Relaxed structures: P63/mmc Tc(10-11) on Pnma TiSi(210)

7 cells of Tc(10-11) on 2 of TiSi(210), with [10-1-2] along [001]; the film is strained by +1.8% and +0.2% in the plane and −0.8% along its normal. The learned potential PET-MAD placed the film on the substrate, for up to three pairs of terminations. DFT then relaxed up to 6 Å on each side of the interface, with the rest of the substrate held and the rest of the film rigid, and the same atoms of each slab alone.

The interface (Si40Tc84Ti40), relaxed in r2SCAN+rVV10:
164
Lattice="-9.9762 0 0 -4.9881 -9.7399 0 0 0 35.84" pbc="T T F"
Si -9.239 -8.072 6.542
Si -4.251 -8.072 6.542
Si -8.221 -3.202 6.541
Si -3.233 -3.202 6.541
Ti -8.096 -5.707 6.981
Ti -3.108 -5.707 6.981
Ti -9.363 -0.839 6.979
Ti -4.375 -0.839 6.979
Si -10.641 -6.307 7.254
Si -5.653 -6.307 7.254
Si -6.817 -1.437 7.253
Si -1.829 -1.437 7.253
Ti -11.823 -8.601 7.398
Ti -6.835 -8.601 7.398
Ti -10.624 -3.73 7.4
Ti -5.636 -3.73 7.4
Si -9.316 -5.402 9.124
Si -4.328 -5.402 9.124
Si -8.144 -0.532 9.123
Si -3.156 -0.532 9.123
Ti -9.322 -7.963 9.21
Ti -4.334 -7.963 9.21
Ti -8.137 -3.093 9.21
Ti -3.149 -3.093 9.21
Ti -11.856 -5.988 9.721
Ti -6.868 -5.988 9.721
Ti -5.604 -1.117 9.721
Ti -0.616 -1.117 9.721
Si -11.721 -8.537 9.9
Si -6.733 -8.537 9.9
Si -10.726 -3.667 9.901
Si -5.738 -3.667 9.901
Si -13.192 -7.619 11.515
Si -8.204 -7.619 11.515
Si -9.254 -2.749 11.515
Si -4.266 -2.749 11.515
Ti -9.337 -5.315 11.662
Ti -4.349 -5.315 11.662
Ti -8.121 -0.445 11.662
Ti -3.133 -0.445 11.662
Ti -10.616 -8.191 12.153
Ti -5.627 -8.191 12.153
Ti -6.843 -3.321 12.153
Ti -1.855 -3.321 12.153
Si -11.734 -5.894 12.317
Si -6.769 -5.889 12.293
Si -5.703 -1.009 12.306
Si -0.725 -1.011 12.31
Si -8.233 -4.93 13.906
Si -3.216 -4.926 13.895
Si -9.221 -0.074 13.93
Si -4.244 -0.043 13.947
Ti -13.091 -7.486 14.123
Ti -8.129 -7.461 14.1
Ti -9.366 -2.628 14.061
Ti -4.342 -2.601 14.104
Si -5.637 -8.069 14.647
Ti -5.623 -5.512 14.563
Ti -6.811 -0.619 14.606
Ti -10.653 -5.474 14.692
Si -6.755 -3.214 14.697
Si -1.824 -3.184 14.73
Ti -1.832 -0.615 14.663
Si -10.635 -8.043 14.764
Si -8.174 -2.216 16.262
Ti -3.315 -4.814 16.389
Ti -8.308 -4.704 16.419
Ti -14.308 -9.722 16.49
Ti -9.284 -9.658 16.499
Si -3.171 -2.213 16.497
Si -4.312 -7.181 16.608
Ti -6.896 -7.612 16.68
Si -9.329 -7.045 16.763
Ti -11.817 -7.766 16.958
Si -5.903 -5.37 17.043
Ti -5.554 -2.864 16.983
Ti -10.614 -2.68 16.97
Si -6.739 -0.585 17.237
Si -1.735 -0.225 17.326
Si -11.012 -5.255 17.383
Tc -7.796 -5.611 18.677
Tc -2.888 -3.75 18.667
Tc -8.056 -2.291 18.655
Tc -13.041 -6.499 18.81
Tc -13.135 -9.254 18.929
Tc -8.147 -8.26 18.866
Tc -5.398 -7.964 18.867
Tc -3.216 -1.279 18.875
Tc -10.393 -9.437 19.088
Tc -10.272 -6.726 19.198
Tc -10.037 -3.938 19.191
Tc -10.339 -1.087 19.181
Tc -5.218 -5.095 19.281
Tc -5.48 -2.499 19.529
Tc -7.106 -3.969 20.749
Tc -6.863 -9.434 20.791
Tc -11.859 -7.973 20.817
Tc -6.838 -6.699 20.845
Tc -11.873 -5.206 20.814
Tc -1.832 -2.498 20.848
Tc -6.987 -0.983 20.852
Tc -14.265 -9.402 21.203
Tc -4.214 -6.68 21.171
Tc -9.229 -5.324 21.212
Tc -9.179 -2.405 21.215
Tc -4.174 -1.041 21.237
Tc -9.209 -8.071 21.254
Tc -4.149 -3.89 21.258
Tc -10.789 -9.438 22.915
Tc -5.798 -8.025 22.925
Tc -10.774 -6.654 22.922
Tc -5.774 -5.234 22.898
Tc -10.749 -3.88 22.925
Tc -5.777 -2.49 22.895
Tc -0.798 -1.083 22.919
Tc -13.057 -8.034 23.25
Tc -8.046 -6.646 23.247
Tc -8.039 -9.427 23.273
Tc -3.065 -5.278 23.262
Tc -8.044 -3.846 23.266
Tc -3.054 -2.469 23.263
Tc -8.058 -1.074 23.279
Tc -14.614 -9.436 24.945
Tc -9.626 -8.045 24.945
Tc -4.638 -6.653 24.945
Tc -9.626 -5.262 24.945
Tc -4.638 -3.87 24.945
Tc -9.626 -2.479 24.945
Tc -4.638 -1.088 24.945
Tc -11.931 -9.435 25.319
Tc -6.943 -8.043 25.319
Tc -11.931 -6.652 25.319
Tc -6.943 -5.261 25.319
Tc -11.931 -3.869 25.319
Tc -6.943 -2.478 25.319
Tc -1.955 -1.086 25.319
Tc -8.487 -9.434 27.076
Tc -13.475 -8.042 27.076
Tc -8.487 -6.651 27.076
Tc -3.499 -5.259 27.076
Tc -8.487 -3.868 27.076
Tc -3.499 -2.477 27.076
Tc -8.487 -1.085 27.076
Tc -5.818 -9.431 27.392
Tc -10.806 -8.04 27.392
Tc -5.818 -6.648 27.392
Tc -10.806 -5.257 27.392
Tc -5.818 -3.866 27.392
Tc -10.806 -2.474 27.392
Tc -5.818 -1.083 27.392
Tc -12.353 -9.432 29.09
Tc -7.365 -8.04 29.09
Tc -12.353 -6.649 29.09
Tc -7.365 -5.257 29.09
Tc -2.377 -3.866 29.09
Tc -7.365 -2.475 29.09
Tc -2.377 -1.083 29.09
Tc -9.568 -9.444 29.341
Tc -4.58 -8.053 29.341
Tc -9.568 -6.662 29.341
Tc -4.58 -5.27 29.341
Tc -9.568 -3.879 29.341
Tc -4.58 -2.487 29.341
Tc -9.568 -1.096 29.341

The strained slab of P63/mmc Tc(10-11) alone (Tc84), relaxed in r2SCAN+rVV10:
84
Lattice="-9.9762 0 0 -4.9881 -9.7399 0 0 0 24" pbc="T T F"
Tc -13.016 -9.418 6.791
Tc -8.06 -8.023 6.795
Tc -13.011 -6.647 6.79
Tc -8.017 -5.249 6.789
Tc -3.051 -3.854 6.793
Tc -8.044 -2.465 6.793
Tc -3.035 -1.084 6.789
Tc -10.296 -9.437 7.087
Tc -5.291 -8.045 7.091
Tc -10.311 -6.644 7.089
Tc -5.324 -5.257 7.089
Tc -10.29 -3.875 7.09
Tc -5.308 -2.479 7.091
Tc -10.311 -1.083 7.089
Tc -6.857 -9.424 8.721
Tc -11.846 -8.04 8.73
Tc -6.854 -6.651 8.725
Tc -11.846 -5.251 8.731
Tc -6.859 -3.86 8.729
Tc -1.869 -2.476 8.728
Tc -6.855 -1.081 8.727
Tc -14.114 -9.427 9.049
Tc -4.135 -6.645 9.045
Tc -9.124 -5.254 9.045
Tc -4.141 -3.86 9.049
Tc -9.127 -2.469 9.049
Tc -4.135 -1.079 9.045
Tc -9.129 -8.034 9.05
Tc -10.772 -9.416 10.829
Tc -5.782 -8.022 10.828
Tc -10.77 -6.629 10.828
Tc -5.784 -5.24 10.828
Tc -10.769 -3.848 10.829
Tc -5.781 -2.455 10.828
Tc -0.796 -1.062 10.827
Tc -8.041 -9.418 11.154
Tc -13.028 -8.028 11.155
Tc -8.041 -6.638 11.156
Tc -3.053 -5.245 11.156
Tc -8.04 -3.853 11.156
Tc -3.052 -2.463 11.156
Tc -8.04 -1.072 11.156
Tc -14.589 -9.427 12.838
Tc -9.601 -8.035 12.838
Tc -4.613 -6.644 12.838
Tc -9.601 -5.252 12.838
Tc -4.613 -3.861 12.838
Tc -9.601 -2.469 12.838
Tc -4.613 -1.078 12.838
Tc -11.907 -9.425 13.213
Tc -6.919 -8.034 13.213
Tc -11.907 -6.642 13.213
Tc -6.919 -5.251 13.213
Tc -11.907 -3.86 13.213
Tc -6.919 -2.468 13.213
Tc -1.931 -1.077 13.213
Tc -8.463 -9.424 14.969
Tc -13.451 -8.033 14.969
Tc -8.463 -6.641 14.969
Tc -3.475 -5.25 14.969
Tc -8.463 -3.858 14.969
Tc -3.475 -2.467 14.969
Tc -8.463 -1.075 14.969
Tc -5.793 -9.422 15.286
Tc -10.781 -8.03 15.286
Tc -5.793 -6.639 15.286
Tc -10.781 -5.247 15.286
Tc -5.793 -3.856 15.286
Tc -10.781 -2.465 15.286
Tc -5.793 -1.073 15.286
Tc -12.329 -9.422 16.983
Tc -7.341 -8.031 16.983
Tc -12.329 -6.639 16.983
Tc -7.341 -5.248 16.983
Tc -2.353 -3.856 16.983
Tc -7.341 -2.465 16.983
Tc -2.353 -1.073 16.983
Tc -9.544 -9.435 17.234
Tc -4.556 -8.043 17.234
Tc -9.544 -6.652 17.234
Tc -4.556 -5.261 17.234
Tc -9.544 -3.869 17.234
Tc -4.556 -2.478 17.234
Tc -9.544 -1.086 17.234
